Ra2SH2 (I4/mmm)

This crystal was modelled from Ra2TeH2 (I4/mmm; itself a constructed crystal) by replacing Te by S.

Method
Structure relaxed by r2SCAN in the program VASP. Relaxed separately: the hybrid HSE06 (VASP) and PBEsol (VASP).

Computing times, on virtual CPUs of a shared Intel Xeon server
Method | k-points | One run
r2SCAN (VASP) | 6×6×6 | 1.7 min on 1 CPU
PBEsol (VASP) | 6×6×6 | 50 s on 1 CPU
TASK (VASP) | 6×6×6 | 2.1 min on 1 CPU
LAK (VASP) | 6×6×6 | 2.4 min on 1 CPU
HSE06 (VASP) | 3×3×3 | 5.8 min on 1 CPU
SCAN0 (VASP) | 3×3×3 | 2.2 min on 1 CPU
One run is the wall time to compute the 5-atom cell from scratch, at fixed geometry with those k-points, plus any analysis of its bands, orbitals and charges, which differs between methods. Semilocal runs correct the energies, forces and stresses of HSE06 (VASP) for a coarse k-mesh, and a single run's time leaves them out.

Spin-orbit coupling is left out of the properties listed below, though the crystal holds Ra. The formation energy's elemental references include the S8 molecule. Optical values are for the mean permittivity over polarisations, from direct transitions, broadened by 0.1 eV or more, and lack excitons, local fields and phonons. They have a k-mesh of their own (14×14×14), which can leave them a few per cent off. The onset of absorption is not the band gap. In tests on known crystals, it was typically 23% too low in PBEsol and 8% too low in r2SCAN. In tests on transparent crystals, the index at 589 nm was typically 11% too high in PBEsol and 6% too high in r2SCAN. The HSE06 k-mesh is coarse, which can put its gap about 0.1 eV off.

Structure
{"space_group": "I4/mmm (No. 139)", "abc_angstrom": [4.205, 4.205, 14.262], "angles": [90, 90, 90], "sites": [["H", "4d", 0, 0.5, 0.25], ["S", "2a", 0, 0, 0], ["Ra", "4e", 0, 0, 0.3702]]}

Ra has 4 H at 2.71 and 4 S at 3.50 Å.

Stability
At 0 K, PBEsol finds no imaginary vibration at the zone centre, though the machine-learned potential PET-MAD-S 1.6 finds it unstable against strain.

Properties
Band gap (eV): r2SCAN gives 2.70, HSE06 gives 3.21, PBEsol gives 2.06
Formation energy (eV/atom): r2SCAN gives −1.165, HSE06 gives −1.054, PBEsol gives −0.996
Volume per atom (Å³): r2SCAN gives 25.21, HSE06 gives 24.96, PBEsol gives 23.95
Onset of strong absorption (10 per μm), in eV: r2SCAN gives 3.74, PBEsol gives 3.22
Reflectance at 589 nm (%): r2SCAN gives 14.9, PBEsol gives 19.7
Refractive index at 589 nm: r2SCAN gives 2.26, PBEsol gives 2.60

In r2SCAN the gap is indirect; the valence edge is mainly S p; the conduction edge is mainly Ra d. The hybrid SCAN0 in the program VASP disagrees on the onset of strong absorption (10 per μm), giving 5.00 eV. TASK in the program VASP disagrees on the onset of strong absorption (10 per μm), giving 4.87 eV.